Relaxed structures: Fm-3m K2S(110) on R-3m KPrS2(0001)

4 cells of K2S(110) on 10 of KPrS2(0001), with [001] along [10-10]; the film is strained by +1.0% and −1.1% in the plane and +0.0% along its normal. The learned potential PET-MAD placed the film on the substrate, for up to three pairs of terminations. DFT then relaxed up to 6 Å on each side of the interface, with the rest of the substrate held and the rest of the film rigid, and the same atoms of each slab alone.

The interface (86 K, 30 Pr and 88 S atoms), relaxed in r2SCAN+rVV10:
204
Lattice="0 7.2872 0 -21.0363 0 0 0 0 51.84" pbc="T T F"
K -18.936 3.674 6.531
K -14.728 3.674 6.531
K -10.521 3.674 6.531
K -6.314 3.674 6.531
K -2.107 3.674 6.531
S -16.832 2.463 8.295
S -12.624 2.463 8.295
S -8.417 2.463 8.295
S -4.21 2.463 8.295
S -0.003 2.463 8.295
S -18.935 6.048 8.361
S -14.727 6.048 8.361
S -10.52 6.048 8.361
S -6.313 6.048 8.361
S -2.106 6.048 8.361
Pr -18.936 1.196 9.854
Pr -14.729 1.196 9.854
Pr -10.522 1.196 9.854
Pr -6.314 1.196 9.854
Pr -2.107 1.196 9.854
Pr -16.835 4.875 9.937
Pr -12.627 4.875 9.937
Pr -8.42 4.875 9.937
Pr -4.213 4.875 9.937
Pr -0.006 4.875 9.937
S -16.831 0.03 11.466
S -12.624 0.03 11.466
S -8.416 0.03 11.466
S -4.209 0.03 11.466
S -0.002 0.03 11.466
S -18.935 3.614 11.471
S -14.727 3.614 11.471
S -10.52 3.614 11.471
S -6.313 3.614 11.471
S -2.105 3.614 11.471
K -16.829 2.429 13.538
K -12.622 2.429 13.538
K -8.415 2.429 13.538
K -4.207 2.429 13.538
K 0 2.429 13.538
K -18.933 6.073 13.538
K -14.725 6.073 13.538
K -10.518 6.073 13.538
K -6.311 6.073 13.538
K -2.104 6.073 13.538
S -18.933 1.214 15.64
S -14.725 1.214 15.64
S -10.518 1.214 15.64
S -6.311 1.214 15.64
S -2.104 1.214 15.64
S -16.829 4.858 15.64
S -12.622 4.858 15.64
S -8.415 4.858 15.64
S -4.207 4.858 15.64
S 0 4.858 15.64
Pr -16.829 0 17.187
Pr -12.622 0 17.187
Pr -8.415 0 17.187
Pr -4.207 0 17.187
Pr 0 0 17.187
Pr -18.933 3.644 17.187
Pr -14.725 3.644 17.187
Pr -10.518 3.644 17.187
Pr -6.311 3.644 17.187
Pr -2.104 3.644 17.187
S -16.829 2.429 18.734
S -12.622 2.429 18.734
S -8.415 2.429 18.734
S -4.207 2.429 18.734
S 0 2.429 18.734
S -18.933 6.073 18.734
S -14.725 6.073 18.734
S -10.518 6.073 18.734
S -6.311 6.073 18.734
S -2.104 6.073 18.734
K -18.933 1.214 20.836
K -14.725 1.214 20.836
K -10.518 1.214 20.836
K -6.311 1.214 20.836
K -2.104 1.214 20.836
K -16.829 4.858 20.836
K -12.622 4.858 20.836
K -8.415 4.858 20.836
K -4.207 4.858 20.836
K 0 4.858 20.836
S -16.826 0.037 22.922
S -12.604 0.015 22.931
S -0.011 0.012 22.932
S -10.489 3.635 22.946
S -2.127 3.634 22.948
S -18.939 3.665 22.928
S -14.712 3.666 22.928
S -6.306 3.621 22.968
S -8.396 7.274 22.954
S -4.218 7.273 22.955
Pr -21.003 2.441 24.473
Pr -12.649 2.444 24.473
Pr -8.418 2.401 24.498
Pr -4.195 2.399 24.501
Pr -16.825 2.462 24.526
Pr -6.306 6.048 24.508
Pr -18.894 6.108 24.495
Pr -14.755 6.11 24.495
Pr -10.533 6.07 24.474
Pr -2.081 6.068 24.478
S -8.426 4.829 26.049
S -21.021 4.876 25.998
S -16.824 4.882 25.97
S -12.625 4.879 25.998
S -10.511 1.196 26.081
S -6.306 1.164 26.093
S -2.101 1.192 26.082
S -18.941 1.276 26.051
S -14.708 1.278 26.051
S -4.188 4.828 26.052
K -6.308 3.583 27.996
K -2.023 3.641 28.015
K -10.581 3.65 28.023
K -20.894 0.021 28.07
K -12.748 0.029 28.064
K -18.921 3.932 28.202
K -14.713 3.958 28.222
K -8.447 7.129 28.241
K -4.153 7.119 28.27
S -16.837 5.121 30.041
S -11.689 5.454 30.111
S -0.988 5.477 30.107
S -6.332 5.675 30.073
K -16.819 0.942 30.248
K -3.654 5.13 31.453
K -9.015 5.234 31.484
K -19.216 5.832 31.684
K -14.475 5.803 31.713
K -11.553 0.193 32.347
K -1.132 0.198 32.35
S -19.434 1.679 32.277
S -14.267 1.681 32.286
S -3.694 1.941 32.343
K -11.764 3.427 32.334
K -0.881 3.444 32.33
K -6.349 3.519 32.347
K -6.317 0.268 32.4
S -8.973 1.911 32.352
K -16.855 3.31 32.57
K -19.482 3.615 34.936
K -14.223 3.615 34.936
K -8.964 3.615 34.936
K -3.705 3.615 34.936
S -16.852 5.436 34.936
S -11.594 5.436 34.936
S -6.334 5.436 34.936
S -1.075 5.436 34.936
K -19.482 7.258 34.936
K -14.223 7.258 34.936
K -8.964 7.258 34.936
K -3.705 7.258 34.936
S -19.482 1.793 37.541
S -14.223 1.793 37.541
S -8.964 1.793 37.541
S -3.705 1.793 37.541
K -16.852 3.615 37.541
K -11.594 3.615 37.541
K -6.334 3.615 37.541
K -1.075 3.615 37.541
K -16.852 7.258 37.541
K -11.594 7.258 37.541
K -6.334 7.258 37.541
K -1.075 7.258 37.541
K -19.482 3.615 40.146
K -14.223 3.615 40.146
K -8.964 3.615 40.146
K -3.705 3.615 40.146
S -16.852 5.436 40.146
S -11.594 5.436 40.146
S -6.334 5.436 40.146
S -1.075 5.436 40.146
K -19.482 7.258 40.146
K -14.223 7.258 40.146
K -8.964 7.258 40.146
K -3.705 7.258 40.146
K -16.855 3.591 42.694
K -11.596 3.591 42.694
K -6.337 3.591 42.694
K -1.078 3.591 42.694
K -16.855 7.282 42.698
K -11.596 7.282 42.698
K -6.337 7.282 42.698
K -1.078 7.282 42.698
S -19.488 1.793 42.807
S -14.229 1.793 42.807
S -8.97 1.793 42.807
S -3.711 1.793 42.807
S -16.857 5.435 45.164
S -11.598 5.435 45.164
S -6.339 5.435 45.164
S -1.08 5.435 45.164
K -19.485 3.747 45.321
K -14.226 3.747 45.321
K -8.967 3.747 45.321
K -3.708 3.747 45.321
K -19.485 7.128 45.32
K -14.226 7.128 45.32
K -8.967 7.128 45.32
K -3.708 7.128 45.32

The strained slab of Fm-3m K2S(110) alone (56 K and 28 S atoms), relaxed in r2SCAN+rVV10:
84
Lattice="0 7.2872 0 -21.0363 0 0 0 0 28.8" pbc="T T F"
K -14.227 3.747 6.618
K -8.965 3.747 6.623
K -19.488 3.752 6.622
K -3.705 3.755 6.624
K -19.485 7.132 6.625
K -14.226 7.129 6.626
K -8.971 7.129 6.619
K -3.712 7.136 6.622
S -16.857 5.439 6.778
S -11.597 5.435 6.778
S -6.338 5.441 6.78
S -1.08 5.444 6.781
S -19.486 1.801 9.134
S -14.229 1.797 9.134
S -8.971 1.796 9.136
S -3.71 1.799 9.139
K -16.856 0.002 9.243
K -6.338 0.002 9.246
K -1.077 0.005 9.244
K -16.855 3.597 9.247
K -11.598 3.592 9.248
K -1.078 3.596 9.25
K -11.597 7.284 9.244
K -6.342 3.595 9.25
K -19.483 3.619 11.797
K -14.224 3.619 11.797
K -8.965 3.619 11.797
K -3.706 3.619 11.797
S -16.854 5.441 11.797
S -11.595 5.441 11.797
S -6.336 5.441 11.797
S -1.077 5.441 11.797
K -19.483 7.262 11.797
K -14.224 7.262 11.797
K -8.965 7.262 11.797
K -3.706 7.262 11.797
S -19.483 1.797 14.402
S -14.224 1.797 14.402
S -8.965 1.797 14.402
S -3.706 1.797 14.402
K -16.854 3.619 14.402
K -11.595 3.619 14.402
K -6.336 3.619 14.402
K -1.077 3.619 14.402
K -16.854 7.262 14.402
K -11.595 7.262 14.402
K -6.336 7.262 14.402
K -1.077 7.262 14.402
K -19.483 3.619 17.007
K -14.224 3.619 17.007
K -8.965 3.619 17.007
K -3.706 3.619 17.007
S -16.854 5.441 17.007
S -11.595 5.441 17.007
S -6.336 5.441 17.007
S -1.077 5.441 17.007
K -19.483 7.262 17.007
K -14.224 7.262 17.007
K -8.965 7.262 17.007
K -3.706 7.262 17.007
K -16.857 3.595 19.555
K -11.598 3.595 19.555
K -6.339 3.595 19.555
K -1.079 3.595 19.555
K -16.857 7.286 19.559
K -11.598 7.286 19.559
K -6.338 7.286 19.559
K -1.079 7.286 19.559
S -19.489 1.798 19.668
S -14.23 1.798 19.668
S -8.971 1.798 19.668
S -3.712 1.798 19.668
S -16.858 5.44 22.026
S -11.599 5.44 22.026
S -6.34 5.44 22.026
S -1.081 5.44 22.026
K -19.487 3.751 22.182
K -14.228 3.751 22.182
K -8.968 3.751 22.182
K -3.709 3.751 22.182
K -19.486 7.133 22.181
K -14.227 7.133 22.181
K -8.968 7.133 22.181
K -3.709 7.133 22.181
